Relaxed crystal structures

Ba4Mo5O15 (P4/m), relaxed in r2SCAN:
{"group": "P4/m", "cell": {"a": 8.965, "c": 3.982}, "sites": [["Ba", "4j", 0.1963, 0.4002, 0], ["Mo", "4k", 0.2882, 0.097, 0.5], ["Mo", "1d", 0.5, 0.5, 0.5], ["O", "4j", 0.2978, 0.0999, 0], ["O", "1c", 0.5, 0.5, 0], ["O", "4k", 0.0985, 0.1984, 0.5], ["O", "4k", 0.3956, 0.2983, 0.5], ["O", "2f", 0.5, 0, 0.5]]}

Ba4Mo5O15 (P4/m), relaxed in PBEsol:
{"group": "P4/m", "cell": {"a": 8.872, "c": 3.972}, "sites": [["Ba", "4j", 0.1959, 0.3979, 0], ["Mo", "4k", 0.2909, 0.0975, 0.5], ["Mo", "1d", 0.5, 0.5, 0.5], ["O", "4j", 0.2995, 0.1007, 0], ["O", "1c", 0.5, 0.5, 0], ["O", "4k", 0.099, 0.1997, 0.5], ["O", "4k", 0.3974, 0.2999, 0.5], ["O", "2f", 0.5, 0, 0.5]]}

Ba3Nb10O20 (P2/m), relaxed in r2SCAN:
{"group": "P2/m", "cell": {"a": 9.351, "b": 4.015, "c": 11.929, "beta": 109.31}, "sites": [["Ba", "1a", 0, 0, 0], ["Ba", "2m", 0.3364, 0, 0.5879], ["Nb", "1d", 0.5, 0, 0], ["Nb", "2n", 0.3361, 0.5, 0.079], ["Nb", "2n", 0.3413, 0.5, 0.8383], ["Nb", "1f", 0, 0.5, 0.5], ["Nb", "2n", -0.0108, 0.5, 0.7448], ["Nb", "2n", 0.3264, 0.5, 0.337], ["O", "2m", 0.3244, 0, 0.0741], ["O", "2m", 0.341, 0, 0.8284], ["O", "1c", 0, 0, 0.5], ["O", "2m", -0.0084, 0, 0.7537], ["O", "2m", 0.3396, 0, 0.3456], ["O", "2n", 0.1649, 0.5, 0.9123], ["O", "2n", 0.1666, 0.5, 0.1636], ["O", "2n", 0.1749, 0.5, 0.4301], ["O", "2n", 0.1627, 0.5, 0.6656], ["O", "2n", 0.4938, 0.5, 0.2515], ["O", "1h", 0.5, 0.5, 0.5]]}

Ba4Nb10O25 (I-4), relaxed in r2SCAN:
{"group": "I-4", "cell": {"a": 15.569, "c": 4.172}, "sites": [["Ba", "8g", 0.0683, 0.1732, 0.4983], ["Nb", "2a", 0, 0, 0], ["Nb", "2c", 0, 0.5, 0.25], ["Nb", "8g", 0.2445, 0.1025, -0.0002], ["Nb", "8g", 0.14, 0.3357, -0.0064], ["O", "2b", 0, 0, 0.5], ["O", "8g", 0.1163, 0.0522, -0.0003], ["O", "8g", 0.3628, 0.1643, -0.004], ["O", "8g", 0.1835, 0.218, -0.0016], ["O", "8g", 0.2816, -0.0166, 0.0022], ["O", "8g", 0.2627, 0.3966, -0.0006], ["O", "8g", 0.4509, -0.0849, -0.002]]}

Ba2AcNb7O17 (P2/m), relaxed in r2SCAN:
{"group": "P2/m", "cell": {"a": 12.938, "b": 4.04, "c": 14.717, "beta": 105.91}, "sites": [["Ba", "2m", 0.6777, 0, 0.7779], ["Ba", "2m", 0.9558, 0, 0.6841], ["Ac", "2m", 0.238, 0, 0.5934], ["Nb", "1a", 0, 0, 0], ["Nb", "2n", 0.1386, 0.5, 0.9561], ["Nb", "2n", 0.911, 0.5, 0.8656], ["Nb", "2n", 0.194, 0.5, 0.7765], ["Nb", "2n", 0.4578, 0.5, 0.6852], ["Nb", "2n", 0.7156, 0.5, 0.5899], ["Nb", "2n", 0.6242, 0.5, 0.9572], ["Nb", "1f", 0, 0.5, 0.5], ["O", "2m", 0.1377, 0, 0.9536], ["O", "2m", 0.9057, 0, 0.8567], ["O", "2m", 0.184, 0, 0.7603], ["O", "2m", 0.4497, 0, 0.6765], ["O", "2m", 0.726, 0, 0.5863], ["O", "2m", 0.6331, 0, 0.9478], ["O", "1c", 0, 0, 0.5], ["O", "2n", 0.2827, 0.5, 0.9062], ["O", "2n", 0.5426, 0.5, 0.8126], ["O", "2n", 0.815, 0.5, 0.7185], ["O", "2n", 0.0949, 0.5, 0.6321], ["O", "2n", 0.3484, 0.5, 0.5481], ["O", "2n", 0.0477, 0.5, 0.8121], ["O", "2n", 0.3113, 0.5, 0.7128], ["O", "2n", 0.5915, 0.5, 0.6385], ["O", "2n", 0.8633, 0.5, 0.5424], ["O", "2n", 0.7671, 0.5, 0.9028], ["O", "1e", 0.5, 0.5, 0]]}

Ba5Ac2Nb16O40 (P2/m), relaxed in r2SCAN:
{"group": "P2/m", "cell": {"a": 14.626, "b": 4.037, "c": 14.663, "beta": 89.77}, "sites": [["Ba", "2m", 0.3476, 0, 0.2312], ["Ba", "2m", 0.5792, 0, 0.3837], ["Ba", "1d", 0.5, 0, 0], ["Ac", "2m", 0.041, 0, 0.6904], ["Nb", "1a", 0, 0, 0], ["Nb", "2n", 0.1131, 0.5, 0.0808], ["Nb", "2n", 0.0844, 0.5, 0.8858], ["Nb", "2n", 0.3088, 0.5, 0.0371], ["Nb", "2n", 0.5482, 0.5, 0.1912], ["Nb", "2n", 0.7703, 0.5, 0.3486], ["Nb", "2n", 0.8432, 0.5, 0.7207], ["Nb", "2n", 0.6193, 0.5, 0.5748], ["Nb", "1f", 0, 0.5, 0.5], ["O", "2m", 0.1154, 0, 0.0813], ["O", "2m", 0.0772, 0, 0.8758], ["O", "2m", 0.3157, 0, 0.0438], ["O", "2m", 0.539, 0, 0.1939], ["O", "2m", 0.774, 0, 0.3492], ["O", "2m", 0.8492, 0, 0.7225], ["O", "2m", 0.6124, 0, 0.5772], ["O", "1c", 0, 0, 0.5], ["O", "2n", 0.2369, 0.5, 0.1606], ["O", "2n", 0.4625, 0.5, 0.3089], ["O", "2n", 0.687, 0.5, 0.4591], ["O", "2n", 0.9325, 0.5, 0.6185], ["O", "2n", 0.146, 0.5, 0.7558], ["O", "2n", 0.389, 0.5, 0.9253], ["O", "2n", 0.197, 0.5, 0.9608], ["O", "2n", 0.4266, 0.5, 0.1172], ["O", "2n", 0.6535, 0.5, 0.2738], ["O", "2n", 0.8899, 0.5, 0.4197], ["O", "2n", 0.9665, 0.5, 0.7982], ["O", "2n", 0.7283, 0.5, 0.6535], ["O", "1h", 0.5, 0.5, 0.5]]}

Ba5Ac2Nb16O40 (Pm), relaxed in r2SCAN:
{"group": "Pm", "cell": {"a": 12.869, "b": 4.04, "c": 16.705, "beta": 94.36}, "sites": [["Ba", "1a", 0.4615, 0, 0.1154], ["Ba", "1a", 0.768, 0, 0.1937], ["Ba", "1a", 0.0771, 0, 0.275], ["Ba", "1a", 0.3887, 0, 0.3527], ["Ba", "1a", -0.0008, 0, 0.5043], ["Ac", "1a", 0.6168, 0, 0.6543], ["Ac", "1a", 0.2312, 0, 0.8046], ["Nb", "1a", -0.0004, 0, -0.0015], ["Nb", "1b", 0.1539, 0.5, 0.0364], ["Nb", "1b", 0.8441, 0.5, 0.9625], ["Nb", "1b", 0.648, 0.5, 0.0343], ["Nb", "1b", 0.963, 0.5, 0.1158], ["Nb", "1b", 0.2729, 0.5, 0.1961], ["Nb", "1b", 0.5819, 0.5, 0.2762], ["Nb", "1b", 0.8793, 0.5, 0.3526], ["Nb", "1b", 0.1996, 0.5, 0.4331], ["Nb", "1b", 0.5053, 0.5, 0.5018], ["Nb", "1b", 0.8099, 0.5, 0.5815], ["Nb", "1b", 0.1132, 0.5, 0.655], ["Nb", "1b", 0.4207, 0.5, 0.7262], ["Nb", "1b", 0.7244, 0.5, 0.8073], ["Nb", "1b", 0.0307, 0.5, 0.8802], ["Nb", "1b", 0.3551, 0.5, 0.9569], ["O", "1a", 0.1567, 0, 0.0378], ["O", "1a", 0.8428, 0, 0.963], ["O", "1a", 0.6485, 0, 0.0448], ["O", "1a", 0.9614, 0, 0.1211], ["O", "1a", 0.2741, 0, 0.1989], ["O", "1a", 0.5776, 0, 0.2702], ["O", "1a", 0.8865, 0, 0.3496], ["O", "1a", 0.1933, 0, 0.4255], ["O", "1a", 0.5051, 0, 0.5038], ["O", "1a", 0.8049, 0, 0.5811], ["O", "1a", 0.118, 0, 0.6572], ["O", "1a", 0.4204, 0, 0.7278], ["O", "1a", 0.7172, 0, 0.7991], ["O", "1a", 0.0451, 0, 0.8793], ["O", "1a", 0.3487, 0, 0.9544], ["O", "1b", 0.3172, 0.5, 0.0788], ["O", "1b", 0.6118, 0.5, 0.1571], ["O", "1b", 0.9226, 0.5, 0.2385], ["O", "1b", 0.2326, 0.5, 0.312], ["O", "1b", 0.5341, 0.5, 0.3852], ["O", "1b", 0.8522, 0.5, 0.4663], ["O", "1b", 0.1487, 0.5, 0.5393], ["O", "1b", 0.4697, 0.5, 0.6162], ["O", "1b", 0.7547, 0.5, 0.6883], ["O", "1b", 0.0937, 0.5, 0.7688], ["O", "1b", 0.3744, 0.5, 0.8402], ["O", "1b", 0.682, 0.5, 0.9203], ["O", "1b", 0.4977, 0.5, 0.0025], ["O", "1b", 0.8043, 0.5, 0.0827], ["O", "1b", 0.1172, 0.5, 0.1595], ["O", "1b", 0.4245, 0.5, 0.2354], ["O", "1b", 0.7326, 0.5, 0.3069], ["O", "1b", 0.0403, 0.5, 0.3884], ["O", "1b", 0.3489, 0.5, 0.4604], ["O", "1b", 0.6514, 0.5, 0.5468], ["O", "1b", 0.9624, 0.5, 0.6146], ["O", "1b", 0.2683, 0.5, 0.6977], ["O", "1b", 0.5745, 0.5, 0.7567], ["O", "1b", 0.8783, 0.5, 0.8414], ["O", "1b", 0.1947, 0.5, 0.9155]]}

Ba5Ac2Nb16O40 (P2/m), no spin, relaxed in r2SCAN:
{"group": "P2/m", "cell": {"a": 12.872, "b": 4.04, "c": 16.748, "beta": 94.3}, "sites": [["Ba", "2m", 0.4602, 0, 0.1193], ["Ba", "2m", 0.7744, 0, 0.1957], ["Ba", "1c", 0, 0, 0.5], ["Ac", "2m", 0.3823, 0, 0.3513], ["Nb", "1a", 0, 0, 0], ["Nb", "2n", 0.1559, 0.5, 0.0361], ["Nb", "2n", 0.6521, 0.5, 0.0391], ["Nb", "2n", 0.968, 0.5, 0.1193], ["Nb", "2n", 0.2666, 0.5, 0.1989], ["Nb", "2n", 0.5863, 0.5, 0.2777], ["Nb", "2n", 0.8942, 0.5, 0.3456], ["Nb", "2n", 0.1922, 0.5, 0.4291], ["Nb", "1h", 0.5, 0.5, 0.5], ["O", "2m", 0.1576, 0, 0.0373], ["O", "2m", 0.6483, 0, 0.0409], ["O", "2m", 0.96, 0, 0.1199], ["O", "2m", 0.2827, 0, 0.2043], ["O", "2m", 0.572, 0, 0.2721], ["O", "2m", 0.8865, 0, 0.3496], ["O", "2m", 0.1985, 0, 0.4227], ["O", "1g", 0.5, 0, 0.5], ["O", "2n", 0.3162, 0.5, 0.0829], ["O", "2n", 0.6129, 0.5, 0.1573], ["O", "2n", 0.9161, 0.5, 0.2358], ["O", "2n", 0.2471, 0.5, 0.3148], ["O", "2n", 0.5281, 0.5, 0.3837], ["O", "2n", 0.8509, 0.5, 0.4648], ["O", "1e", 0.5, 0.5, 0], ["O", "2n", 0.8069, 0.5, 0.0843], ["O", "2n", 0.1201, 0.5, 0.1597], ["O", "2n", 0.4246, 0.5, 0.2385], ["O", "2n", 0.7302, 0.5, 0.3065], ["O", "2n", 0.0398, 0.5, 0.3896], ["O", "2n", 0.351, 0.5, 0.4563]]}
